Relaxed structures from a DFT study of Si on Ga's site at the threading screw (c-type) dislocation in GaN (P63mc)

They can include metastable forms and reference structures, such as a clean host or a free molecule. Learned potentials proposed many of the starting structures, and made any amorphous part.

The defect in the dipole's cell (Ga335N336Si, charge +1), relaxed in r2SCAN:
672
Lattice="17.5781 -19.2567 2.5678 20.6375 19.2567 -2.5087 0 0 10.3674" pbc="T T T"
N 15.378 13.302 -1.381
N 16.962 10.54 -1.334
N 23.312 10.562 -1.304
N 24.893 13.328 -1.294
N 20.136 10.554 -1.241
N 18.541 13.315 -1.184
N 21.718 13.324 -1.161
N 23.285 16.093 -0.993
Ga 13.749 8.696 -0.913
Ga 26.521 8.728 -0.888
N 20.103 16.084 -0.95
Ga 15.344 11.448 -0.789
Ga 15.344 5.949 -0.657
Ga 24.922 5.985 -0.675
Ga 16.94 8.702 -0.68
Ga 23.33 8.726 -0.667
Ga 24.925 11.476 -0.734
Ga 20.135 8.716 -0.596
Ga 18.536 11.457 -0.614
Ga 21.732 11.469 -0.597
Ga 16.934 14.201 -0.56
Ga 18.54 5.964 -0.507
Ga 21.732 5.978 -0.51
Ga 20.128 14.211 -0.459
Ga 23.321 14.222 -0.511
N 4.247 3.241 -0.254
Ga 16.952 3.213 -0.326
Ga 20.142 3.226 -0.275
Ga 23.322 3.245 -0.339
Ga 18.514 16.955 -0.238
Ga 21.701 16.964 -0.227
Ga 12.197 0.461 0.018
Ga 15.384 0.466 -0.009
Ga 18.566 0.47 0.005
Ga 21.735 0.484 0.018
Ga 24.874 0.519 -0.001
N 32.808 3.206 0.003
N 7.495 3.232 0.055
N 9.262 0.388 0.232
Ga 2.632 2.288 0.228
Ga 5.828 2.287 0.349
Ga 23.38 -2.262 0.387
Ga 34.455 2.257 0.385
N 28.236 -3.166 0.481
Ga 13.825 -2.284 0.478
N 9.053 5.954 0.499
N 31.228 5.96 0.475
Ga 26.55 -2.231 0.621
Ga 31.255 2.26 0.664
N 29.579 3.207 0.652
N 10.621 8.71 0.695
N 29.656 8.728 0.734
Ga 24.978 -5.015 0.786
N 8.945 -3.146 0.772
N 10.739 3.216 0.804
N 7.428 -5.926 0.916
Ga 12.243 -5.024 0.904
Ga 10.633 -2.245 0.934
Ga 9.051 2.385 0.869
Ga 7.395 5.033 0.869
Ga 32.872 5.019 0.85
N 28.065 5.962 0.932
N 31.346 -3.195 0.991
N 12.222 5.948 0.971
N 13.792 8.702 1.042
Ga 10.65 -7.771 1.138
Ga 26.567 -7.782 1.08
Ga 8.986 7.781 1.148
N 26.485 8.729 1.067
Ga 28.14 -5.001 1.192
N 15.387 11.448 1.164
N 24.898 11.496 1.222
N 5.809 -3.164 1.312
N 26.498 3.171 1.347
Ga 29.711 5.024 1.316
N 15.371 5.923 1.3
N 24.905 5.953 1.28
N 16.962 8.692 1.274
N 23.314 8.72 1.287
N 18.551 11.465 1.339
Ga 9.062 -4.985 1.359
N 13.8 3.139 1.437
Ga 10.582 5.024 1.389
N 18.551 5.936 1.448
N 21.73 5.948 1.445
N 20.137 8.707 1.358
N 21.724 11.48 1.357
N 16.97 14.222 1.392
N 23.306 14.252 1.443
Ga 7.477 -7.771 1.495
Ga 29.735 -7.796 1.452
N 34.499 -3.175 1.514
Ga 29.708 -2.198 1.496
Ga 12.162 7.786 1.537
Ga 28.115 7.803 1.545
N 20.134 14.236 1.494
N 16.972 3.167 1.631
N 23.334 3.183 1.618
Ga 31.316 -5.052 1.667
N 7.16 -0.371 1.659
N 28.245 0.363 1.725
N 20.154 3.18 1.681
Ga 13.754 10.534 1.652
Ga 26.523 10.566 1.714
N 18.54 16.989 1.714
N 21.707 17.001 1.727
Ga 5.875 -5.031 1.781
N 4.16 -0.39 1.802
Ga 26.529 5.056 1.819
Ga 15.346 7.782 1.842
Ga 24.931 7.81 1.848
Ga 15.361 13.258 1.848
Ga 7.395 -2.253 1.884
N 1.017 -0.41 1.851
N 32.86 -0.389 1.877
N 36.057 -0.416 1.924
N 15.414 0.395 1.947
Ga 28.128 2.298 1.851
Ga 13.751 5.027 1.868
Ga 16.95 10.527 1.898
Ga 23.335 10.559 1.926
Ga 24.929 13.318 1.934
N 12.25 0.29 1.973
N 18.59 0.419 1.961
N 21.776 0.426 1.975
N 24.978 0.414 1.962
Ga 18.544 7.791 1.999
Ga 21.738 7.804 2.002
Ga 20.141 10.545 1.989
Ga 18.545 13.283 2.043
N 29.527 -0.283 2.053
Ga 12.23 2.219 2.052
Ga 16.949 5.041 2.098
Ga 23.337 5.06 2.086
Ga 21.735 13.301 2.068
N 18.606 -16.026 2.248
Ga 4.247 -2.279 2.184
Ga 32.908 -2.295 2.154
N 2.618 2.351 2.185
Ga 20.144 5.052 2.164
Ga 23.321 16.057 2.233
N 15.389 -16.041 2.304
N 17.018 -2.337 2.277
N 20.212 -2.326 2.263
N 23.419 -2.321 2.347
Ga 8.804 0.343 2.305
Ga 15.38 2.287 2.316
Ga 24.938 2.316 2.289
N 34.439 2.332 2.345
N 5.805 2.381 2.299
Ga 20.128 16.04 2.28
N 13.837 -2.362 2.43
Ga 18.563 2.3 2.398
Ga 21.75 2.31 2.399
N 16.998 -13.295 2.5
N 20.211 -13.285 2.507
N 18.616 -5.071 2.483
N 21.816 -5.061 2.534
N 18.608 -10.551 2.603
N 17.011 -7.815 2.627
N 20.215 -7.806 2.615
N 15.419 -5.082 2.581
N 26.654 -2.333 2.601
Ga 2.6 0.462 2.586
Ga 5.716 0.475 2.58
N 31.235 2.415 2.646
N 13.788 -13.297 2.652
N 23.426 -13.287 2.688
N 15.402 -10.556 2.681
N 21.817 -10.544 2.681
N 25.015 -5.045 2.742
Ga 13.845 -0.46 2.75
Ga 17.005 -0.454 2.699
Ga 20.181 -0.445 2.704
Ga 23.369 -0.43 2.735
Ga 34.481 0.438 2.697
Ga 31.357 0.543 2.703
Ga 37.655 0.452 2.666
Ga 17.015 -16.977 2.8
N 13.812 -7.818 2.791
N 23.417 -7.797 2.754
Ga 26.573 -0.42 2.762
N 8.965 2.271 2.825
N 7.424 5.064 2.823
N 32.847 5.073 2.806
N 12.199 -10.542 2.907
N 25.018 -10.546 2.914
N 12.231 -5.092 2.856
N 10.678 -2.422 2.894
N 26.605 -7.793 3.036
Ga 18.617 -3.202 2.977
Ga 21.804 -3.189 3.017
Ga 4.203 3.214 2.972
Ga 15.416 -14.231 3.123
Ga 18.607 -14.222 3.056
Ga 21.794 -14.219 3.143
N 10.609 -7.774 3.095
N 28.203 -5.058 3.148
Ga 15.444 -3.211 3.064
Ga 10.716 -0.536 3.104
N 9.035 7.773 3.106
Ga 17.016 -11.473 3.234
Ga 20.203 -11.466 3.236
Ga 17.028 -5.962 3.201
Ga 20.209 -5.952 3.181
Ga 25.003 -3.164 3.194
Ga 32.877 3.198 3.229
Ga 15.43 -8.722 3.338
Ga 18.614 -8.713 3.253
Ga 21.798 -8.706 3.321
Ga 23.391 -5.94 3.311
N 9.009 -4.992 3.32
Ga 7.379 3.182 3.267
N 29.633 5.029 3.276
Ga 13.827 -11.472 3.385
Ga 23.385 -11.466 3.399
N 29.786 -7.791 3.408
Ga 13.853 -5.975 3.38
Ga 12.301 -3.241 3.36
N 29.949 -2.5 3.423
N 10.628 4.974 3.351
Ga 24.975 -8.71 3.537
N 7.432 -7.756 3.453
N 12.205 7.757 3.496
N 28.068 7.793 3.501
Ga 12.239 -8.706 3.567
Ga 26.555 -5.95 3.608
N 31.414 -5.08 3.613
N 13.789 10.534 3.608
Ga 10.651 -11.468 3.679
Ga 10.655 -5.934 3.722
N 5.843 -4.981 3.739
Ga 28.195 -3.228 3.696
Ga 8.981 5.928 3.724
Ga 31.29 5.945 3.701
N 26.487 10.563 3.67
N 7.426 -2.172 3.843
N 27.964 2.237 3.809
N 13.796 4.988 3.826
N 26.465 5.035 3.775
N 15.375 7.768 3.798
N 24.896 7.799 3.803
N 15.356 13.318 3.815
Ga 9.063 -8.695 3.898
Ga 28.148 -8.712 3.872
Ga 29.624 3.215 3.891
Ga 10.574 8.703 3.923
N 16.959 10.544 3.852
N 20.136 10.554 3.943
N 23.311 10.561 3.88
N 24.893 13.328 3.89
Ga 29.747 -5.966 4.033
Ga 9.078 -3.165 3.976
N 12.242 2.178 3.997
Ga 10.565 3.139 3.997
N 23.306 5.038 4.039
N 18.55 7.784 3.952
N 21.724 7.795 3.955
Ga 29.702 8.72 3.961
N 18.54 13.314 3.997
N 21.718 13.324 4.022
Ga 7.477 -5.93 4.143
N 32.979 -2.279 4.098
N 4.251 -2.233 4.14
Ga 29.723 -0.728 4.108
N 16.966 5.014 4.052
N 20.139 5.029 4.117
N 24.876 2.282 4.24
Ga 12.153 5.932 4.198
Ga 28.105 5.974 4.162
N 20.107 16.083 4.237
N 23.287 16.093 4.191
N 15.384 2.248 4.27
Ga 13.748 8.698 4.269
Ga 26.521 8.728 4.296
Ga 31.383 -3.311 4.386
N 18.56 2.266 4.352
N 21.729 2.276 4.352
Ga 15.339 11.455 4.389
Ga 5.895 -3.176 4.536
N 2.641 0.501 4.539
N 5.847 0.537 4.513
Ga 15.343 5.949 4.526
Ga 24.923 5.985 4.509
Ga 16.938 8.705 4.503
Ga 23.33 8.726 4.517
Ga 24.925 11.476 4.45
N 34.486 0.473 4.648
N 37.667 0.488 4.62
Ga 26.508 3.249 4.575
Ga 20.135 8.717 4.588
Ga 18.536 11.458 4.569
Ga 21.732 11.469 4.587
Ga 16.937 14.205 4.613
Ga 34.523 -3.235 4.747
N 13.777 -0.509 4.706
N 16.979 -0.491 4.653
N 20.162 -0.482 4.658
N 23.32 -0.477 4.688
N 26.41 -0.475 4.724
N 31.298 0.392 4.656
Ga 13.743 3.199 4.659
Ga 18.539 5.964 4.676
Ga 21.732 5.978 4.674
Ga 20.128 14.211 4.724
Ga 23.321 14.221 4.672
N 17.002 -16.921 4.757
Ga 23.324 3.244 4.845
N 18.605 -3.226 4.932
Ga 7.506 -0.402 4.897
Ga 28.022 0.497 4.941
N 4.248 3.242 4.93
Ga 16.952 3.213 4.857
Ga 20.142 3.226 4.908
Ga 18.514 16.955 4.94
N 18.604 -14.176 5.011
N 15.395 -3.233 5.021
N 21.814 -3.22 4.974
Ga 4.258 -0.448 5.036
Ga 21.702 16.964 4.957
N 15.402 -14.187 5.078
N 21.803 -14.165 5.097
N 20.218 -5.962 5.136
Ga 1.056 -0.461 5.08
Ga 32.889 -0.507 5.087
Ga 36.086 -0.477 5.148
N 10.464 -0.405 5.084
N 17.006 -11.445 5.187
N 20.211 -11.437 5.19
N 18.613 -8.704 5.207
N 17.009 -5.968 5.155
N 25.032 -3.211 5.157
Ga 12.197 0.46 5.202
Ga 15.385 0.466 5.174
Ga 18.568 0.47 5.189
Ga 21.738 0.484 5.201
Ga 24.88 0.518 5.182
N 7.496 3.234 5.239
N 32.81 3.206 5.189
N 13.804 -11.447 5.34
N 15.406 -8.707 5.292
N 21.82 -8.701 5.275
N 13.797 -5.964 5.336
N 23.428 -5.958 5.268
N 12.167 -3.207 5.324
N 23.415 -11.445 5.354
N 9.263 0.389 5.416
Ga 2.634 2.289 5.412
Ga 15.417 -16.063 5.53
Ga 18.602 -16.05 5.476
N 12.199 -8.704 5.523
N 25.023 -8.711 5.494
Ga 17.009 -2.285 5.505
Ga 20.198 -2.278 5.49
Ga 5.829 2.288 5.533
N 10.607 -11.467 5.637
N 26.629 -5.949 5.568
Ga 23.388 -2.261 5.572
Ga 34.46 2.26 5.57
Ga 17.012 -13.304 5.728
Ga 20.195 -13.295 5.736
N 10.59 -5.936 5.682
Ga 18.613 -5.035 5.713
N 28.269 -3.162 5.663
Ga 13.825 -2.284 5.662
N 9.056 5.959 5.684
N 31.229 5.96 5.659
Ga 18.608 -10.545 5.833
N 28.203 -8.718 5.83
Ga 20.206 -7.787 5.844
Ga 15.427 -5.039 5.811
Ga 21.801 -5.027 5.763
Ga 26.574 -2.232 5.803
Ga 31.257 2.249 5.838
N 29.582 3.203 5.836
Ga 13.833 -13.302 5.879
Ga 23.379 -13.299 5.914
Ga 15.424 -10.548 5.91
Ga 21.795 -10.541 5.91
N 9.019 -8.701 5.855
Ga 17.02 -7.792 5.857
N 10.627 8.721 5.88
N 29.656 8.727 5.918
Ga 13.833 -7.792 6.022
Ga 23.393 -7.783 5.983
N 29.801 -5.941 5.999
Ga 24.982 -5.014 5.97
N 8.946 -3.146 5.956
N 10.74 3.218 5.988
Ga 32.871 5.018 6.034
Ga 24.981 -10.55 6.142
Ga 12.238 -10.546 6.134
N 7.428 -5.926 6.099
Ga 12.243 -5.023 6.088
Ga 10.633 -2.244 6.118
Ga 9.052 2.386 6.053
Ga 7.396 5.035 6.053
N 28.066 5.96 6.116
N 12.223 5.952 6.155
N 13.793 8.711 6.226
Ga 10.65 -7.771 6.322
Ga 26.569 -7.779 6.265
N 31.356 -3.161 6.321
Ga 8.99 7.787 6.331
N 26.486 8.729 6.251
N 15.377 11.476 6.344
Ga 28.151 -4.994 6.366
N 24.898 11.496 6.405
Ga 9.062 -4.985 6.543
N 5.81 -3.164 6.495
N 26.506 3.162 6.532
Ga 29.712 5.02 6.499
N 15.371 5.926 6.483
N 24.907 5.95 6.464
N 16.958 8.701 6.458
N 20.137 8.708 6.541
N 23.314 8.719 6.471
N 18.55 11.467 6.522
N 21.723 11.481 6.541
Ga 29.741 -7.785 6.63
N 13.801 3.14 6.621
Ga 10.583 5.027 6.572
N 18.55 5.938 6.631
N 21.731 5.947 6.628
N 16.981 14.224 6.567
N 23.305 14.253 6.627
Ga 7.477 -7.771 6.679
N 34.506 -3.172 6.707
Ga 29.732 -2.199 6.717
Ga 12.164 7.791 6.722
Ga 28.115 7.802 6.728
N 20.134 14.238 6.678
N 7.161 -0.371 6.842
N 16.972 3.168 6.815
N 23.336 3.181 6.802
Ga 13.757 10.542 6.839
Ga 31.316 -5.014 6.878
N 28.257 0.334 6.927
N 20.154 3.181 6.864
Ga 26.523 10.565 6.897
N 18.512 16.989 6.895
N 21.698 17 6.912
Ga 5.875 -5.031 6.965
N 1.019 -0.411 7.035
N 4.162 -0.39 6.986
Ga 28.136 2.283 7.035
Ga 26.532 5.05 7.002
Ga 15.345 7.785 7.026
Ga 24.932 7.808 7.032
Ga 15.382 13.276 7.045
Ga 7.395 -2.253 7.068
N 32.874 -0.402 7.07
N 36.064 -0.416 7.105
N 15.414 0.395 7.13
N 18.59 0.419 7.145
N 24.982 0.41 7.147
Ga 13.751 5.029 7.052
Ga 16.945 10.536 7.08
Ga 23.334 10.558 7.109
Ga 24.928 13.318 7.117
N 12.251 0.291 7.157
N 21.778 0.425 7.159
Ga 12.23 2.22 7.236
Ga 18.542 7.795 7.182
Ga 21.738 7.804 7.185
Ga 20.141 10.545 7.173
Ga 18.55 13.282 7.229
Ga 32.883 -2.314 7.313
N 29.526 -0.332 7.292
Ga 16.949 5.043 7.282
Ga 20.144 5.053 7.347
Ga 23.338 5.059 7.27
Ga 21.735 13.302 7.252
N 18.608 -16.024 7.432
Ga 4.247 -2.279 7.368
N 20.216 -2.326 7.446
N 2.618 2.351 7.368
Ga 23.316 16.058 7.417
N 15.393 -16.035 7.488
N 17.02 -2.337 7.46
N 23.429 -2.322 7.531
Ga 8.805 0.344 7.489
Ga 15.38 2.288 7.5
Ga 24.941 2.313 7.472
N 34.441 2.33 7.531
N 5.805 2.381 7.482
Ga 20.115 16.04 7.461
N 13.837 -2.362 7.614
Ga 18.563 2.3 7.581
Ga 21.751 2.31 7.582
N 16.999 -13.293 7.683
N 20.212 -13.284 7.691
N 18.617 -5.071 7.667
N 21.819 -5.061 7.718
N 13.788 -13.296 7.836
N 18.609 -10.55 7.787
N 17.012 -7.814 7.811
N 20.216 -7.806 7.798
N 15.42 -5.082 7.765
N 26.686 -2.341 7.791
Ga 2.601 0.462 7.769
Ga 5.717 0.475 7.764
Ga 37.657 0.452 7.849
N 31.232 2.399 7.821
N 23.427 -13.285 7.872
N 15.402 -10.556 7.865
N 21.819 -10.543 7.865
N 23.421 -7.795 7.938
N 25.023 -5.044 7.926
Ga 13.845 -0.46 7.934
Ga 17.005 -0.454 7.882
Ga 20.182 -0.445 7.888
Ga 23.37 -0.431 7.92
Ga 26.575 -0.426 7.944
Ga 34.483 0.434 7.87
Ga 31.363 0.526 7.879
Ga 17.016 -16.975 7.984
N 13.812 -7.818 7.975
N 12.232 -5.092 8.04
N 8.965 2.272 8.009
N 7.424 5.063 8.006
N 32.846 5.068 7.99
N 12.199 -10.542 8.091
N 25.022 -10.543 8.098
N 10.678 -2.422 8.078
Ga 18.608 -14.221 8.24
N 26.613 -7.784 8.222
Ga 15.444 -3.211 8.248
Ga 18.618 -3.201 8.161
Ga 21.809 -3.189 8.2
Ga 4.204 3.214 8.156
Ga 15.417 -14.229 8.307
Ga 21.795 -14.218 8.327
N 10.609 -7.774 8.279
N 28.223 -5.041 8.329
Ga 10.716 -0.535 8.287
N 9.035 7.772 8.289
Ga 17.017 -11.472 8.417
Ga 20.204 -11.464 8.42
Ga 18.615 -8.713 8.437
Ga 17.029 -5.962 8.384
Ga 20.211 -5.951 8.364
Ga 25.016 -3.164 8.378
Ga 32.872 3.191 8.407
Ga 15.431 -8.721 8.522
Ga 21.801 -8.705 8.504
Ga 23.396 -5.939 8.495
N 9.008 -4.992 8.504
Ga 12.301 -3.241 8.544
Ga 7.379 3.181 8.451
N 10.628 4.974 8.534
N 29.633 5.025 8.46
Ga 13.827 -11.472 8.568
Ga 23.388 -11.464 8.583
N 7.432 -7.756 8.636
N 29.804 -7.759 8.591
Ga 13.853 -5.975 8.564
Ga 24.98 -8.705 8.721
N 12.206 7.757 8.679
N 28.068 7.792 8.685
Ga 12.239 -8.706 8.75
Ga 26.565 -5.941 8.79
N 30.067 -2.517 8.764
N 13.791 10.533 8.793
Ga 10.65 -11.468 8.863
Ga 10.655 -5.934 8.906
N 5.842 -4.981 8.923
N 31.429 -4.925 8.898
Ga 28.223 -3.224 8.906
Ga 8.98 5.927 8.907
Ga 31.29 5.943 8.884
N 26.487 10.563 8.853
N 7.425 -2.172 9.027
N 27.961 2.235 8.991
N 13.796 4.988 9.009
N 26.465 5.034 8.957
N 15.376 7.767 8.981
N 24.897 7.799 8.986
Ga 9.063 -8.696 9.082
Ga 28.159 -8.699 9.053
Ga 29.624 3.211 9.074
N 18.551 7.783 9.135
N 21.725 7.795 9.138
Ga 10.573 8.7 9.106
Ga 29.702 8.719 9.145
Ga 29.748 -5.942 9.232
Ga 9.077 -3.165 9.16
N 12.242 2.178 9.18
Ga 10.565 3.138 9.181
N 16.967 5.014 9.236
N 23.306 5.038 9.223
Ga 7.477 -5.93 9.326
N 32.867 -2.371 9.285
N 4.247 -2.233 9.324
N 20.139 5.029 9.301
Ga 28.105 5.973 9.345
Ga 29.75 -0.71 9.368
N 24.875 2.281 9.423
Ga 12.154 5.931 9.382
N 15.383 2.248 9.454
N 18.559 2.266 9.535
N 21.728 2.276 9.536
Si 31.402 -3.281 9.584
Ga 5.893 -3.175 9.72
N 2.638 0.5 9.723
N 5.845 0.536 9.697
N 16.978 -0.491 9.837
N 20.16 -0.482 9.842
N 31.304 0.41 9.835
N 34.476 0.453 9.825
N 37.661 0.485 9.804
Ga 13.743 3.199 9.843
Ga 26.505 3.251 9.757
N 17.003 -16.921 9.941
Ga 34.51 -3.25 9.93
N 13.777 -0.509 9.89
N 23.315 -0.477 9.872
N 26.398 -0.479 9.902
N 18.603 -3.227 10.116
Ga 7.505 -0.403 10.081
Ga 28.001 0.507 10.117
N 18.604 -14.176 10.195
N 15.394 -3.233 10.204
N 21.809 -3.221 10.156
Ga 4.255 -0.449 10.219
N 15.402 -14.187 10.263
N 21.803 -14.165 10.281
N 17.008 -5.968 10.339
N 20.216 -5.963 10.319
N 25.019 -3.213 10.336
Ga 1.053 -0.462 10.264
Ga 32.875 -0.492 10.285
Ga 36.082 -0.48 10.334
N 10.463 -0.405 10.268
N 17.006 -11.445 10.371
N 20.211 -11.437 10.373
N 18.612 -8.704 10.391
N 13.803 -11.449 10.524
N 23.415 -11.445 10.537
N 15.405 -8.708 10.476
N 21.819 -8.701 10.459
N 13.797 -5.965 10.52
N 23.425 -5.959 10.451
N 12.167 -3.207 10.508
Ga 15.417 -16.064 10.713
Ga 18.603 -16.05 10.659
N 12.199 -8.705 10.707
N 25.021 -8.712 10.677
N 26.625 -5.951 10.748
Ga 17.008 -2.285 10.689
Ga 20.195 -2.278 10.673
N 10.607 -11.469 10.82
Ga 17.012 -13.304 10.912
Ga 20.195 -13.295 10.919
N 10.59 -5.936 10.866
Ga 18.612 -5.035 10.896
Ga 21.798 -5.028 10.947
Ga 18.608 -10.545 11.016
N 9.019 -8.702 11.039
N 28.202 -8.722 11.009
Ga 17.019 -7.792 11.041
Ga 20.205 -7.787 11.028
Ga 15.426 -5.039 10.995
Ga 13.831 -13.305 11.062
Ga 23.379 -13.3 11.097
Ga 15.424 -10.549 11.094
Ga 21.795 -10.541 11.094
Ga 13.833 -7.792 11.205
Ga 23.391 -7.784 11.167
N 29.786 -5.955 11.176
Ga 24.98 -10.551 11.325
Ga 12.238 -10.547 11.318
